Relaxed structures from a DFT study of gaseous ZrCl3(OMe); name: trichloro(methoxo)zirconium

They can include metastable forms and fragments. An ion may have rearranged or come apart. Learned potentials proposed many of the starting structures.

The neutral form of ZrCl3(OMe) (1 C, 3 Cl, 3 H, 1 O and 1 Zr atoms, singlet), relaxed in ωB97X-D3(BJ):
9
pbc="F F F"
Zr 0.67 1.292 -0.498
Cl -0.462 1.992 -2.422
Cl 0.53 2.917 1.179
Cl 2.908 0.818 -0.989
C -0.757 -1.457 0.566
O -0.141 -0.272 0.12
H -1.252 -1.273 1.522
H -0.001 -2.235 0.691
H -1.496 -1.782 -0.17

The cation of ZrCl3(OMe) (1 C, 3 Cl, 3 H, 1 O and 1 Zr atoms, charge +1, doublet), relaxed in ωB97X-D3(BJ):
9
pbc="F F F"
Zr 0.757 1.327 -0.642
Cl -0.274 1.85 -2.602
Cl 0.006 2.57 1.112
Cl 3.027 1.227 -0.748
C -0.742 -1.367 0.637
O 0.056 -0.66 -0.193
H -1.234 -0.782 1.414
H -0.143 -2.223 1.027
H -1.453 -1.941 -0.005

The anion of ZrCl3(OMe) (1 C, 3 Cl, 3 H, 1 O and 1 Zr atoms, charge -1, doublet), relaxed in ωB97X-D3(BJ):
9
pbc="F F F"
Zr 0.64 1.285 -0.474
Cl 0.158 2.386 -2.615
Cl -0.467 2.931 0.966
Cl 2.96 0.664 -0.962
C -0.681 -1.487 0.62
O 0.071 -0.336 0.448
H -1.385 -1.37 1.456
H -0.032 -2.346 0.841
H -1.264 -1.728 -0.281
